Relaxed point defects in GdNi3 (P63/mmc)

Each is one defect in a periodic cell, named by the atoms that it adds and removes. Nearby atoms may have rearranged, and its site needn't be the most stable one. Unless it was free, the lattice is the bulk crystal's, which may come from another functional.

One Ni vacancy (Gd24Ni71, net moment 157.4 μB), relaxed in r2SCAN:
95
Lattice="-9.8908 0 0 4.9454 -8.5657 0 0 0 16.1715" pbc="T T T"
Ni -2.472 -4.283 -0.001
Ni 2.472 -4.283 -0.001
Ni -4.945 0.001 -0.001
Ni 0 0 0.01
Gd -4.945 -5.696 0.691
Gd 0 -5.71 0.69
Gd -7.405 -1.435 0.691
Gd -2.485 -1.435 0.691
Ni -3.714 -7.855 2.056
Ni -1.234 -7.857 2.09
Ni 1.234 -7.857 2.09
Ni 3.714 -7.855 2.056
Ni -2.476 -5.706 2.09
Ni 2.476 -5.706 2.09
Ni -6.179 -3.567 2.087
Ni -3.712 -3.567 2.087
Ni -1.242 -3.569 2.09
Ni 1.242 -3.569 2.09
Ni -4.945 -1.431 2.087
Ni 0 -1.422 2.056
Ni -2.431 -7.114 4.043
Ni 2.431 -7.114 4.043
Gd -4.945 -5.852 4.043
Gd 0 -5.71 4.043
Ni -7.381 -4.261 4.043
Ni -2.51 -4.261 4.043
Ni -4.945 -2.855 4.043
Ni 0 -2.904 4.043
Gd -7.54 -1.357 4.043
Gd -2.35 -1.357 4.043
Ni -4.945 -0.043 4.043
Ni -3.714 -7.855 6.03
Ni -1.234 -7.857 5.996
Ni 1.234 -7.857 5.996
Ni 3.714 -7.855 6.03
Ni -2.476 -5.706 5.996
Ni 2.476 -5.706 5.996
Ni -6.179 -3.567 5.999
Ni -3.712 -3.567 5.999
Ni -1.242 -3.569 5.996
Ni 1.242 -3.569 5.996
Ni -4.945 -1.431 5.999
Ni 0 -1.422 6.03
Gd -4.945 -5.696 7.394
Gd 0 -5.71 7.396
Gd -7.405 -1.435 7.394
Gd -2.485 -1.435 7.394
Ni -2.472 -4.283 8.086
Ni 2.472 -4.283 8.086
Ni -4.945 0.001 8.086
Ni 0 0 8.075
Gd -2.476 -7.14 8.757
Gd 2.476 -7.14 8.757
Gd -4.945 -2.855 8.783
Gd 0 -2.852 8.757
Ni -4.945 -7.139 10.165
Ni 0 -7.138 10.165
Ni -6.183 -4.999 10.169
Ni -3.708 -4.999 10.169
Ni -1.236 -4.997 10.165
Ni 1.236 -4.997 10.165
Ni -7.42 -2.855 10.169
Ni -2.47 -2.855 10.169
Ni -8.655 -0.713 10.165
Ni -6.183 -0.712 10.169
Ni -3.708 -0.712 10.169
Ni -1.236 -0.713 10.165
Ni 0 -8.563 12.129
Gd -2.472 -7.138 12.129
Gd 2.472 -7.138 12.129
Ni -4.945 -5.714 12.129
Ni 0 -5.71 12.129
Ni -2.47 -4.284 12.129
Ni 2.47 -4.284 12.129
Gd -4.945 -2.855 12.129
Gd 0 -2.856 12.129
Ni -7.422 -1.426 12.129
Ni -2.469 -1.426 12.129
Ni 0 0 12.129
Ni -4.945 -7.139 14.092
Ni 0 -7.138 14.092
Ni -6.183 -4.999 14.088
Ni -3.708 -4.999 14.088
Ni -1.236 -4.997 14.092
Ni 1.236 -4.997 14.092
Ni -7.42 -2.855 14.088
Ni -2.47 -2.855 14.088
Ni -8.655 -0.713 14.092
Ni -6.183 -0.712 14.088
Ni -3.708 -0.712 14.088
Ni -1.236 -0.713 14.092
Gd -2.476 -7.14 15.5
Gd 2.476 -7.14 15.5
Gd -4.945 -2.855 15.475
Gd 0 -2.852 15.5
